Relaxed structures from a DFT study of Co(CH3CH(CH2)CH3)Cl adsorbed on Al/Co-terminated CoAl(110)

They can include metastable forms and reference structures, such as a clean host or a free molecule. Learned potentials proposed many of the starting structures, and made any amorphous part.

A slab (Al32C4ClCo33H9, net moment 0.7 μB), relaxed in rev-vdW-DF2 with the first 32 atoms held:
79
Lattice="9.8332 0 0 -3.2777 9.2708 0 0 0 25" pbc="T T F"
Al 0 0 6
Co 2.458 0 6
Al 4.917 0 6
Co 7.375 0 6
Co -0.819 2.318 6
Al 1.639 2.318 6
Co 4.097 2.318 6
Al 6.555 2.318 6
Al -1.639 4.635 6
Co 0.819 4.635 6
Al 3.278 4.635 6
Co 5.736 4.635 6
Co -2.458 6.953 6
Al 0 6.953 6
Co 2.458 6.953 6
Al 4.917 6.953 6
Co 0.819 1.159 8.007
Al 3.278 1.159 8.007
Co 5.736 1.159 8.007
Al 8.194 1.159 8.007
Al 0 3.477 8.007
Co 2.458 3.477 8.007
Al 4.917 3.477 8.007
Co 7.375 3.477 8.007
Co -0.819 5.794 8.007
Al 1.639 5.794 8.007
Co 4.097 5.794 8.007
Al 6.555 5.794 8.007
Al -1.639 8.112 8.007
Co 0.819 8.112 8.007
Al 3.278 8.112 8.007
Co 5.736 8.112 8.007
Co 2.425 0.024 10.016
Co -0.818 2.319 10.027
Co 4.1 2.317 9.981
Al 6.561 2.312 10.04
Al -1.628 4.637 10.041
Co 0.828 4.642 9.992
Al 3.289 4.644 9.996
Co 5.769 4.614 10.011
Al 4.914 6.94 10.002
Co -2.457 6.955 9.986
Al 0.006 6.965 10.001
Co 2.458 6.952 9.988
Al 1.629 9.26 10.002
Co 4.092 9.256 9.986
Al 9.83 0.001 10.053
Al 1.635 2.321 10.057
Co 5.698 1.101 11.92
Co 2.526 3.53 11.925
Co 4.118 5.775 11.929
Co -0.785 5.862 11.927
Co 5.716 8.033 11.938
Co 0.804 8.118 11.935
Al 8.137 1.031 12.032
Al 3.298 1.169 12.068
Al 4.922 3.47 12.086
Co 7.418 3.456 12.063
Al 0.081 3.578 12.066
Al 6.567 5.789 12.09
Al -1.644 8.109 12.082
Al 3.25 8.06 12.148
Co 0.787 1.197 12.166
Al 1.669 5.827 12.159
H 1.376 0.818 13.805
Co 8.833 2.326 13.779
C 0.751 1.673 14.27
Cl 7.091 3.537 14.328
H 6.179 8.411 14.532
H 1.46 2.453 14.58
H 8.581 1.369 15.154
C -0.117 1.135 15.385
C 6.415 8.88 15.503
H -2.432 8.517 15.832
H 5.66 8.548 16.232
H 0.131 2.922 16.618
C 0.148 1.828 16.724
H 1.14 1.535 17.101
H 9.23 1.54 17.474

A slab (Al32C4ClCo33H9, net moment 2.6 μB), relaxed in rev-vdW-DF2 with the first 32 atoms held:
79
Lattice="9.8332 0 0 -3.2777 9.2708 0 0 0 25" pbc="T T F"
Al 0 0 6
Co 2.458 0 6
Al 4.917 0 6
Co 7.375 0 6
Co -0.819 2.318 6
Al 1.639 2.318 6
Co 4.097 2.318 6
Al 6.555 2.318 6
Al -1.639 4.635 6
Co 0.819 4.635 6
Al 3.278 4.635 6
Co 5.736 4.635 6
Co -2.458 6.953 6
Al 0 6.953 6
Co 2.458 6.953 6
Al 4.917 6.953 6
Co 0.819 1.159 8.007
Al 3.278 1.159 8.007
Co 5.736 1.159 8.007
Al 8.194 1.159 8.007
Al 0 3.477 8.007
Co 2.458 3.477 8.007
Al 4.917 3.477 8.007
Co 7.375 3.477 8.007
Co -0.819 5.794 8.007
Al 1.639 5.794 8.007
Co 4.097 5.794 8.007
Al 6.555 5.794 8.007
Al -1.639 8.112 8.007
Co 0.819 8.112 8.007
Al 3.278 8.112 8.007
Co 5.736 8.112 8.007
Co 2.447 0.009 10.007
Al 4.915 0.001 10.012
Co 7.372 0 9.996
Co -0.808 2.308 10.009
Al 1.645 2.327 10.038
Co 4.08 2.325 10.023
Al 6.558 2.319 10.012
Al -1.637 4.634 10.015
Co 0.831 4.622 10.022
Al 3.28 4.64 10.026
Co 5.735 4.642 9.993
Co -2.458 6.95 9.996
Al -0.001 6.955 10.011
Co 2.464 6.954 9.992
Al 4.918 6.956 10.015
Al 6.541 9.251 9.985
Co 0.786 1.131 11.949
Co 5.731 1.162 11.933
Co 7.376 3.486 11.937
Co -0.818 5.791 11.935
Co 4.112 5.818 11.933
Co 0.824 8.114 11.929
Co 5.739 8.123 11.932
Al 8.17 1.175 12.132
Co 2.482 3.525 12.053
Al 4.963 3.471 12.094
Al 1.614 5.837 12.093
Al 6.566 5.806 12.145
Al -1.622 8.103 12.126
Al 3.28 8.127 12.142
Al 3.29 1.123 12.159
Al -0.035 3.474 12.175
Co 1.483 1.927 13.861
Cl 2.686 3.772 14.337
H -1.357 8.128 14.735
H 9.618 0.234 14.852
C 0.772 0.637 15.116
H 3.6 0.621 15.253
C -1.555 8.812 15.589
H 0.624 1.417 15.903
C 3.071 0.088 16.06
H 6.663 7.533 16.328
H 0.45 8.548 16.407
C -2.224 7.968 16.684
H 2.932 0.796 16.895
H -1.564 7.145 16.998
H -2.446 8.584 17.57

A slab (Al32C4ClCo33H9, net moment 1.9 μB), relaxed in rev-vdW-DF2 with the first 32 atoms held:
79
Lattice="9.8332 0 0 -3.2777 9.2708 0 0 0 25" pbc="T T F"
Al 0 0 6
Co 2.458 0 6
Al 4.917 0 6
Co 7.375 0 6
Co -0.819 2.318 6
Al 1.639 2.318 6
Co 4.097 2.318 6
Al 6.555 2.318 6
Al -1.639 4.635 6
Co 0.819 4.635 6
Al 3.278 4.635 6
Co 5.736 4.635 6
Co -2.458 6.953 6
Al 0 6.953 6
Co 2.458 6.953 6
Al 4.917 6.953 6
Co 0.819 1.159 8.007
Al 3.278 1.159 8.007
Co 5.736 1.159 8.007
Al 8.194 1.159 8.007
Al 0 3.477 8.007
Co 2.458 3.477 8.007
Al 4.917 3.477 8.007
Co 7.375 3.477 8.007
Co -0.819 5.794 8.007
Al 1.639 5.794 8.007
Co 4.097 5.794 8.007
Al 6.555 5.794 8.007
Al -1.639 8.112 8.007
Co 0.819 8.112 8.007
Al 3.278 8.112 8.007
Co 5.736 8.112 8.007
Co 7.35 0.023 10.013
Co -0.819 2.316 9.991
Al 1.639 2.318 10.044
Co 4.099 2.318 10.012
Al -1.632 4.638 10
Co 0.842 4.619 10.008
Al 3.28 4.63 10.037
Co 5.744 4.642 9.987
Al -0.004 6.943 10.017
Co -2.456 6.952 9.986
Co 2.454 6.953 9.987
Al 4.926 6.962 10.004
Co -0.818 9.258 9.992
Al 6.549 9.263 9.997
Al 4.918 0.006 10.052
Al 6.555 2.316 10.06
Co 0.769 1.1 11.925
Co 7.44 3.526 11.944
Co -0.817 5.759 11.932
Co 4.127 5.834 11.918
Co 5.741 8.132 11.934
Al 3.203 1.095 12.015
Al 5.012 3.543 12.028
Co 0.82 8.063 11.964
Al 3.313 8.084 12.045
Al 8.193 1.174 12.107
Al 0.01 3.46 12.112
Co 2.478 3.482 12.069
Al 1.629 5.793 12.078
Al 6.576 5.833 12.15
Al -1.652 8.066 12.128
Co 5.695 1.146 12.162
H 6.236 0.664 13.832
Co 4.06 2.358 13.757
H 0.981 8.3 13.936
C 5.217 0.93 14.305
Cl 2.477 3.691 14.396
C 1.318 8.906 14.84
H 3.228 7.835 14.97
H 2.572 0.421 15.112
H 5.558 1.597 15.142
C 2.34 8.048 15.588
C 0.069 9.153 15.682
H 1.902 7.083 15.888
H -0.361 8.201 16.028
H 2.681 8.57 16.497
H 3.596 0.488 16.569

A slab (Al32C4ClCo33H9, net moment 2.4 μB), relaxed in rev-vdW-DF2 with the first 32 atoms held:
79
Lattice="9.8332 0 0 -3.2777 9.2708 0 0 0 25" pbc="T T F"
Al 0 0 6
Co 2.458 0 6
Al 4.917 0 6
Co 7.375 0 6
Co -0.819 2.318 6
Al 1.639 2.318 6
Co 4.097 2.318 6
Al 6.555 2.318 6
Al -1.639 4.635 6
Co 0.819 4.635 6
Al 3.278 4.635 6
Co 5.736 4.635 6
Co -2.458 6.953 6
Al 0 6.953 6
Co 2.458 6.953 6
Al 4.917 6.953 6
Co 0.819 1.159 8.007
Al 3.278 1.159 8.007
Co 5.736 1.159 8.007
Al 8.194 1.159 8.007
Al 0 3.477 8.007
Co 2.458 3.477 8.007
Al 4.917 3.477 8.007
Co 7.375 3.477 8.007
Co -0.819 5.794 8.007
Al 1.639 5.794 8.007
Co 4.097 5.794 8.007
Al 6.555 5.794 8.007
Al -1.639 8.112 8.007
Co 0.819 8.112 8.007
Al 3.278 8.112 8.007
Co 5.736 8.112 8.007
Co 7.362 0.004 10.001
Co -0.821 2.323 9.999
Al 1.64 2.318 10.013
Co 4.107 2.308 9.998
Al 6.569 2.335 9.992
Co 0.811 4.637 9.993
Al 3.274 4.633 10.01
Co 5.74 4.636 9.999
Al 8.191 4.633 10.027
Co -2.453 6.947 9.991
Al 0 6.954 10.032
Co 2.447 6.967 10.024
Al 4.918 6.954 10.01
Al -3.278 9.27 10.01
Co -0.803 9.267 10.021
Al 1.631 9.259 10.035
Co 0.823 1.163 11.935
Co 5.74 1.189 11.939
Co 2.443 3.471 11.935
Co -0.83 5.781 11.942
Co 4.097 5.798 11.929
Co 5.739 8.101 11.929
Co 7.357 3.461 11.973
Al 8.213 1.128 12.092
Al -0.005 3.467 12.135
Al 4.875 3.488 12.094
Al 1.663 5.758 12.094
Al 6.546 5.793 12.127
Al -1.683 8.127 12.094
Co 0.79 8.089 12.072
Al 3.269 1.196 12.169
Al 3.321 8.107 12.164
Co 5.326 0.293 13.888
H 7.069 3.173 13.979
Cl 0.656 7.875 14.365
H 7.59 0.768 14.851
C 6.619 1.29 14.942
H 4.691 3.292 14.859
C 6.819 2.801 15.026
H -0.889 2.679 15.518
C 5.567 3.537 15.484
H 5.706 4.629 15.461
H 6.149 0.926 15.891
C 8.028 3.16 15.894
H 8.192 4.25 15.904
H 5.318 3.248 16.519
H 7.871 2.827 16.933

A slab (Al32C4ClCo33H9, net moment 0.7 μB), relaxed in rev-vdW-DF2 with the first 32 atoms held:
79
Lattice="9.8332 0 0 -3.2777 9.2708 0 0 0 25" pbc="T T F"
Al 0 0 6
Co 2.458 0 6
Al 4.917 0 6
Co 7.375 0 6
Co -0.819 2.318 6
Al 1.639 2.318 6
Co 4.097 2.318 6
Al 6.555 2.318 6
Al -1.639 4.635 6
Co 0.819 4.635 6
Al 3.278 4.635 6
Co 5.736 4.635 6
Co -2.458 6.953 6
Al 0 6.953 6
Co 2.458 6.953 6
Al 4.917 6.953 6
Co 0.819 1.159 8.007
Al 3.278 1.159 8.007
Co 5.736 1.159 8.007
Al 8.194 1.159 8.007
Al 0 3.477 8.007
Co 2.458 3.477 8.007
Al 4.917 3.477 8.007
Co 7.375 3.477 8.007
Co -0.819 5.794 8.007
Al 1.639 5.794 8.007
Co 4.097 5.794 8.007
Al 6.555 5.794 8.007
Al -1.639 8.112 8.007
Co 0.819 8.112 8.007
Al 3.278 8.112 8.007
Co 5.736 8.112 8.007
Co 7.349 0.019 10.012
Co -0.819 2.314 9.993
Al 1.64 2.312 10.046
Co 4.093 2.323 10.004
Al -1.626 4.637 9.994
Co 0.849 4.612 10.015
Al 3.284 4.635 10.042
Co 5.748 4.647 9.981
Co -2.454 6.948 9.982
Al 0.001 6.94 10.015
Co 2.457 6.958 9.999
Al 4.924 6.966 10.003
Co -0.821 9.251 9.988
Al 6.545 9.26 9.995
Al 4.918 0.006 10.055
Al 6.552 2.315 10.059
Co 0.764 1.088 11.921
Co 7.45 3.533 11.929
Co -0.81 5.753 11.928
Co 4.129 5.865 11.921
Co 5.737 8.125 11.934
Al 3.216 1.071 12.004
Al 5.008 3.568 12.01
Co 0.816 8.054 11.967
Al 8.184 1.161 12.11
Al 0.02 3.449 12.116
Co 2.51 3.446 12.09
Al 1.647 5.779 12.084
Al 6.581 5.832 12.149
Al -1.658 8.058 12.118
Al 3.3 8.129 12.104
Co 5.707 1.164 12.162
Co 4.158 2.298 13.712
H 0.842 8.15 13.977
C 5.787 1.199 14.249
H 6.763 1.683 14.431
Cl 2.508 3.52 14.379
H 3.234 8.473 14.625
H 5.148 1.925 14.963
C 1.124 8.449 15.021
C 2.47 9.155 15.056
H 0.312 9.101 15.384
H 1.131 7.519 15.611
C 6.17 0.146 16.511
H 7.161 0.621 16.554
H 5.449 0.812 17.012
H 2.938 8.477 17.081
